Relaxed surfaces of Sc2Ni12Ge7 (P-6)

Miller indices refer to the conventional cell with roughly a = 9.4 Å, c = 3.6 Å. A slab's termination, or an adsorbate's site, needn't be the most stable one. Unless it was free, the lattice is the bulk crystal's, which may come from another functional.

A (10-10) slab (14 Ge, 24 Ni and 4 Sc atoms), relaxed in r2SCAN with the first 17 atoms held:
42
Lattice="3.6106 0 0 0 9.3409 0 0 0 29.838" pbc="T T F"
Ge 0 8.622 11.767
Ni 0 1.551 12.04
Ni 1.805 3.132 13.093
Ge 1.805 5.496 13.225
Ni 0 6.984 13.437
Sc 1.805 0 13.867
Ge 0 2.178 14.294
Ni 0 4.503 14.299
Ge 0 7.882 15.539
Ni 1.805 6.111 15.562
Ni 1.805 3.083 15.816
Ni 0 0.806 16.124
Ge 0 4.67 16.563
Ni 1.805 8.445 16.966
Ge 1.805 1.367 17.518
Ni 0 6.716 17.551
Ni 0 2.793 17.841
Ge 0 3.119 7.459
Ni 1.805 1.45 7.837
Ni 1.805 7.955 8.069
Ge 0 9.308 8.149
Ni 0 5.352 8.157
Ni 1.805 3.724 8.905
Ge 1.805 6.028 9.394
Ni 0 1.94 9.512
Ni 0 7.482 9.731
Ni 1.805 0.098 10.254
Ge 1.805 2.435 10.869
Sc 0 4.649 11.168
Ni 1.805 7.079 11.517
Ni 1.805 4.851 18.306
Ge 1.805 7.197 18.953
Sc 0 0.049 19.434
Ni 1.805 2.421 19.646
Ge 0 3.974 19.787
Ni 0 6.251 20.1
Ni 1.805 7.714 21.243
Ni 0 2.305 21.379
Ge 1.805 0.982 21.65
Sc 1.805 4.75 21.707
Ni 0 9.081 22.146
Ge 0 6.753 22.439

A (12-31) slab (35 Ge, 60 Ni and 10 Sc atoms), relaxed in r2SCAN with the first 33 atoms held:
105
Lattice="10.0145 0 0 -1.7528 11.6759 0 0 0 25.6703" pbc="T T F"
Ge 0.678 5.205 10.951
Ni 1.851 7.24 10.972
Ge 3.997 3.29 11.093
Ni 5.052 5.359 11.144
Ge 9.896 0.005 11.22
Ge 7.631 3.042 12.117
Ni 4.09 7.428 12.321
Ge 8.262 7.939 12.255
Ge 5.266 9.484 12.319
Ge 1.874 11.292 12.329
Ni 7.474 5.552 12.385
Ni 0.379 9.259 12.486
Sc 6.309 0.56 12.644
Ni -0.318 4.018 12.742
Ni -0.001 6.566 12.707
Ni 1.458 0.218 12.913
Ni 9.159 1.46 12.911
Ni 3.388 1.911 12.868
Ni 5.513 3.443 12.881
Sc 2.604 4.857 13.032
Ni 7.569 10.222 13.059
Ge 1.979 7.634 13.284
Ni 3.153 9.668 13.306
Ge 5.299 5.718 13.426
Ni 6.354 7.787 13.478
Ge 1.183 2.434 13.554
Ge 8.932 5.471 14.45
Ge -0.451 10.368 14.588
Ge 8.321 0.236 14.652
Ge 4.929 2.045 14.662
Ni 8.776 7.981 14.719
Ni 5.391 9.856 14.655
Ni 3.433 0.011 14.82
Ge 3.283 9.983 7.395
Ge 5.76 3.157 7.588
Ge 2.736 4.733 7.622
Ge -0.911 6.45 7.657
Ni 4.947 0.615 8.027
Ni 1.512 2.729 8.039
Ni 7.386 1.654 8.079
Ni 7.648 4.47 8.068
Sc 1.882 7.406 8.111
Ni 5.283 10.895 8.158
Ni 6.965 7.013 8.26
Ni -0.9 8.691 8.257
Ni 1.186 10.258 8.262
Ge 9.302 2.83 8.409
Ni 4.708 8.43 8.359
Sc 9.948 0.035 8.474
Ge 2.684 0.851 8.545
Ni 5.031 5.295 8.544
Ni 0.509 4.913 8.616
Ge 6.875 9.269 8.636
Ni 3.831 2.958 8.78
Ge 6.35 0.66 9.88
Ni 2.766 4.969 9.98
Ge 7.003 5.595 10.006
Ge 3.967 7.02 9.961
Ge 0.555 8.886 10.039
Ni 6.18 3.149 10.108
Ni -0.889 6.827 10.203
Sc 3.259 9.796 10.314
Ni 8.442 1.615 10.367
Ni 8.739 4.11 10.364
Ni 4.138 1.004 10.508
Ni 8.361 9.454 10.534
Ni 6.12 10.664 10.54
Ni 0.306 11.199 10.474
Sc 1.301 2.418 10.622
Ni 6.22 7.889 10.669
Sc 7.599 3.019 15.022
Ni 0.925 6.49 15.119
Ni 1.289 8.976 15.067
Ni 4.696 4.349 15.222
Ni 2.759 2.584 15.25
Ni 0.395 3.848 15.275
Ni 6.807 5.843 15.257
Ni 0.567 0.996 15.373
Sc 3.908 7.274 15.413
Ge 3.29 10.099 15.58
Ni 6.255 0.455 15.703
Ge 6.608 8.146 15.735
Ge 2.452 4.857 15.83
Ni 7.655 10.232 15.807
Ni 0.15 10.5 16.892
Ni 8.436 0.513 17.039
Ni 4.876 2.386 16.992
Ge 0.238 8.007 16.995
Ge 2.778 1.172 17.131
Ge -0.383 2.703 17.188
Ge 6.149 4.53 17.175
Sc 8.865 5.538 17.154
Ni 2.437 8.833 17.338
Ni 2.65 11.292 17.403
Ni 1.849 3.353 17.465
Ni 1.834 6.375 17.456
Ni 5.909 6.825 17.488
Ni 8.029 8.288 17.501
Ni 7.39 2.691 17.575
Ni 3.952 5.068 17.56
Sc 5.27 9.72 17.627
Ni 0.727 0.87 17.93
Ge 6.278 0.754 18.093
Ge 8.06 10.506 18.136
Ge 3.802 7.264 18.339

A (20-21) slab (28 Ge, 48 Ni and 8 Sc atoms), relaxed in r2SCAN with the first 31 atoms held:
84
Lattice="9.3409 0 0 4.6705 10.8437 0 0 0 25.8816" pbc="T T F"
Ge 2.192 3.84 10.885
Ni 7.028 0.714 11.255
Ni 6.907 3.33 11.34
Ni 2.625 6.084 11.301
Ni 12.571 8.77 11.324
Ni 6.548 5.867 11.495
Ni 6.258 8.58 11.493
Ni 0.167 0.071 11.829
Ge 2.493 0.074 11.826
Ni 10.236 7.722 12.259
Ni 1.539 2.173 12.373
Sc 9.341 4.809 12.44
Ge 8.516 2.074 12.461
Ge 7.974 7.311 12.626
Ge 10.8 9.989 12.656
Ge 5.389 4.364 12.837
Sc 4.67 1.595 12.889
Ni 3.119 4.16 13.019
Ni 8.535 9.553 13.045
Ni 4.524 6.718 13.155
Ge 4.67 9.225 13.337
Ge 11.533 6.244 13.578
Ni 7.028 3.118 13.949
Ni 7.9 0.33 14.017
Ni 6.907 5.734 14.034
Ni 11.966 8.488 13.995
Ni 1.587 0.141 14.187
Ni 6.548 8.272 14.188
Ge 2.493 2.479 14.52
Ni 9.508 2.475 14.523
Ni 10.236 10.127 14.952
Ge 10.102 10.727 7.477
Ge 4.652 4.516 7.977
Ni 7.93 10.434 8.016
Ge 2.123 1.569 8.097
Ni 4.482 1.98 8.077
Ni 2.576 3.77 8.65
Ni 11.519 9.378 8.724
Ni 6.879 1.084 8.769
Ni 6.47 3.472 8.873
Ni 3.331 6.241 8.933
Ni 6.05 6.171 9.003
Ge 7.021 8.455 8.961
Ni 4.705 8.46 9.123
Sc 9.293 2.425 9.734
Ni 10.219 5.26 9.653
Ge 13.212 10.544 9.677
Ni 6.174 10.635 9.667
Ge 7.951 4.934 9.752
Ge 10.759 7.516 9.793
Ge 5.336 1.978 10.241
Sc 9.277 9.915 10.198
Ni 3.056 1.721 10.294
Ni 8.468 7.162 10.316
Ni 4.517 4.339 10.526
Ge 4.67 6.907 10.748
Ge 8.514 4.499 15.144
Ni 10.874 4.6 15.106
Sc 9.408 7.241 15.165
Ge 6.1 1.54 15.303
Ge 7.948 9.732 15.289
Ge 5.357 6.836 15.483
Sc 4.585 4.067 15.55
Ni 4.62 9.369 15.75
Ni 3.852 1.114 15.762
Ni 3.086 6.542 15.8
Ge 9.384 0.913 16.285
Ge 11.73 8.716 16.396
Ni 7.762 2.73 16.526
Ni 7.28 0.108 16.661
Ni 6.954 5.532 16.681
Ni 6.884 8.176 16.725
Ni 1.808 2.554 16.771
Ni 6.595 10.621 16.936
Ni 9.334 4.874 17.238
Ge 2.303 4.885 17.399
Ni 10.627 7.015 17.501
Ni 5.56 1.62 17.555
Sc 9.38 9.692 17.603
Ge 8.385 6.944 17.922
Ge 6.285 3.761 18.026
Sc 4.727 6.192 17.964
Ge 3.287 1.265 18.106
Ni 3.988 3.488 18.06

A (21-31) slab (35 Ge, 60 Ni and 10 Sc atoms), relaxed in r2SCAN with the first 38 atoms held:
105
Lattice="10.0145 0 0 1.7528 11.6759 0 0 0 26.3527" pbc="T T F"
Ni 5.049 0.241 11.089
Ni 2.541 4.238 11.116
Ge 3.055 1.774 11.174
Ge 4.715 5.285 11.24
Ni 3.2 7.077 11.323
Ni 8.267 9.457 11.673
Ni 9.031 6.961 11.903
Ni 10.016 4.6 12.117
Ni 4.023 9.432 12.125
Ge 2.482 11.23 12.187
Ni 0.923 2.058 12.482
Ge 6.228 10.138 12.62
Ge 6.05 1.9 12.714
Sc 6.109 7.285 12.729
Ni 2.898 0.162 12.765
Ni 8.163 2.894 12.859
Ni 5.925 4.249 12.993
Sc 9.815 11.582 13.118
Ge 8.035 5.22 13.16
Ni 3.661 5.419 13.306
Ge 9.795 8.726 13.286
Ni 3.747 2.67 13.422
Ni 1.239 6.667 13.45
Ge 1.753 4.203 13.507
Ge 3.414 7.713 13.574
Ni 1.898 9.506 13.656
Ni 5.212 0.21 14.006
Ni 7.729 9.39 14.236
Ni 8.714 7.028 14.45
Ni 0.969 0.184 14.459
Ge 9.442 1.983 14.521
Ni 9.636 4.487 14.816
Ge 3.173 0.89 14.954
Ge 4.748 4.328 15.048
Ni 1.597 2.59 15.098
Sc 4.807 9.714 15.062
Ni 6.861 5.322 15.192
Ni 4.623 6.678 15.326
Ge 5.228 6.097 7.486
Ge 6.818 9.538 7.671
Ni 6.766 4.365 7.787
Ni 4.864 8.338 7.809
Ge 8.869 5.174 7.877
Ge 10.635 8.588 7.938
Ni 7.303 7.023 8.036
Ni 2.713 9.489 8.123
Ni 4.933 10.799 8.228
Sc 8.665 2.086 8.347
Ge 0.963 0.138 8.403
Ni 10.611 10.845 8.472
Ge 2.437 3.68 8.642
Ge 5.846 2.379 8.71
Sc 2.619 6.595 8.651
Ni 7.374 11.602 8.722
Ni 3.68 1.49 8.982
Ni 4.546 4.447 8.964
Ni 8.663 9.278 8.994
Ni 9.629 6.928 9.215
Ni 10.382 4.463 9.467
Ni 1.256 2.055 9.686
Ni 5.39 6.906 9.803
Ge 3.955 8.834 9.904
Ni 6.155 9.644 10.158
Sc 7.333 4.715 10.316
Ge 7.557 7.652 10.269
Ge 9.101 11.176 10.282
Ni 4.059 11.327 10.35
Ni 9.495 0.451 10.493
Ni 7.209 1.809 10.627
Ge 9.363 2.781 10.846
Sc 11.163 9.144 10.811
Ni 4.992 2.965 10.94
Ge 1.069 6.265 10.925
Sc 6.75 2.36 15.52
Ge 6.755 7.654 15.525
Ni 2.4 7.857 15.634
Ge 8.464 11.134 15.604
Ni 2.452 5.112 15.707
Ge 10.502 6.588 15.77
Ni 9.925 9.091 15.752
Ge 2.046 10.167 15.87
Ni 8.832 0.322 16.001
Ni 3.896 2.621 16.383
Ni 4.611 0.119 16.646
Ni 9.668 2.646 16.812
Ni 7.389 9.472 16.879
Ge 8.112 4.538 17.037
Ni 8.482 6.998 17.027
Sc 1.704 0.497 17.303
Ge 1.797 3.389 17.33
Ni 5.479 7.923 17.395
Ni 10.284 5.121 17.455
Ge 3.449 6.922 17.554
Ni 3.305 9.267 17.574
Sc 5.262 4.704 17.671
Ni 11.131 7.586 17.782
Ni 8.702 11.63 17.844
Ge 5.397 10.15 17.943
Ni 11.064 10.275 17.924
Ni 7.482 2.517 17.985
Ge 5.333 1.785 18.149
Ge 9.215 8.955 18.168
Ge 9.071 0.87 18.321
Ni 2.415 5.238 18.551
Ni 3.597 3.168 18.771

A (11-21) slab (28 Ge, 48 Ni and 8 Sc atoms), relaxed in r2SCAN with the first 32 atoms held:
84
Lattice="10.0145 0 0 -3.0546 9.5373 0 0 0 26.2435" pbc="T T F"
Ni 4.211 0.45 11.145
Ni 8.395 1.042 11.151
Ni 6.172 2.616 11.181
Sc 1.302 1.784 11.639
Ni 2.788 4.45 11.578
Ge 6.96 4.963 11.639
Ge 6.841 8.844 11.551
Ni 8.711 3.521 11.741
Ge 3.964 6.445 12.078
Ge 3.997 2.522 12.231
Ni -0.923 6.185 12.186
Ge 0.572 8.196 12.531
Ge 0.678 4.414 12.562
Ni 5.052 4.516 12.787
Ni 6.267 6.979 12.977
Ni 1.851 6.382 13.08
Sc 3.254 9.034 13.067
Ge 7.631 2.032 13.163
Ni -1.597 8.636 13.244
Ni 9.159 0.303 13.546
Ni 3.388 0.751 13.615
Ni 5.513 2.234 14.002
Ni -0.318 2.826 14.008
Ni 7.474 4.4 14.038
Ge 1.183 1.09 14.408
Ni 4.09 6.234 14.435
Sc 2.604 3.568 14.495
Ge -1.753 6.747 14.495
Ni -0.001 5.305 14.598
Ge 5.266 8.229 14.935
Ni 0.379 7.969 15.042
Ge 5.299 4.306 15.087
Ge 5.691 7.622 7.561
Ge 2.204 8.202 7.616
Ni -2.114 7.381 8.07
Ni 6.161 5.561 8.289
Ni 4.187 9.14 8.274
Ni 3.76 6.654 8.447
Ni 0.113 8.292 8.481
Ni 5.035 0.83 8.627
Ge 5.731 3.335 8.654
Sc 0.019 0.1 8.908
Ni 7.382 1.825 8.994
Ni 1.544 2.69 9.128
Ge 2.708 4.724 9.125
Ge 2.774 0.824 9.259
Ni 7.804 4.42 9.539
Ge -0.657 2.712 9.578
Ge -0.741 6.366 9.603
Ni 3.874 2.817 9.925
Ni 4.904 5.222 10.244
Ni 0.574 4.63 10.261
Ni 7.044 6.836 10.31
Sc 1.895 7.183 10.282
Ge 6.382 0.201 10.382
Ni 4.814 7.942 10.518
Ni -0.987 8.534 10.708
Ge 4.925 0.448 15.346
Ge 1.986 6.222 15.408
Ni 6.358 6.287 15.681
Ni -2.518 8.801 15.814
Sc 7.614 1.278 15.91
Ge -1.13 3.867 15.967
Ni 3.189 8.179 16.001
Ni 2.768 0.899 16.071
Ni 0.377 2.081 16.444
Ni 4.581 2.585 16.5
Ni 0.978 4.603 16.83
Ni -1.138 6.273 16.795
Ni 6.765 3.968 16.996
Sc 3.978 5.379 17.28
Ni 5.342 7.883 17.332
Ge 2.434 2.927 17.39
Ni 1.321 6.925 17.467
Ge -0.305 8.497 17.471
Ni 4.866 0.146 17.66
Ge 9.524 0.393 17.976
Ge 6.778 6.023 18.008
Ni 1.697 0.902 18.217
Ge 6.004 2.194 18.269
Ni -2.333 8.033 18.275
Ni 7.301 0.37 18.403
Sc 8.8 3.019 18.441
Ge 3.193 7.862 18.401
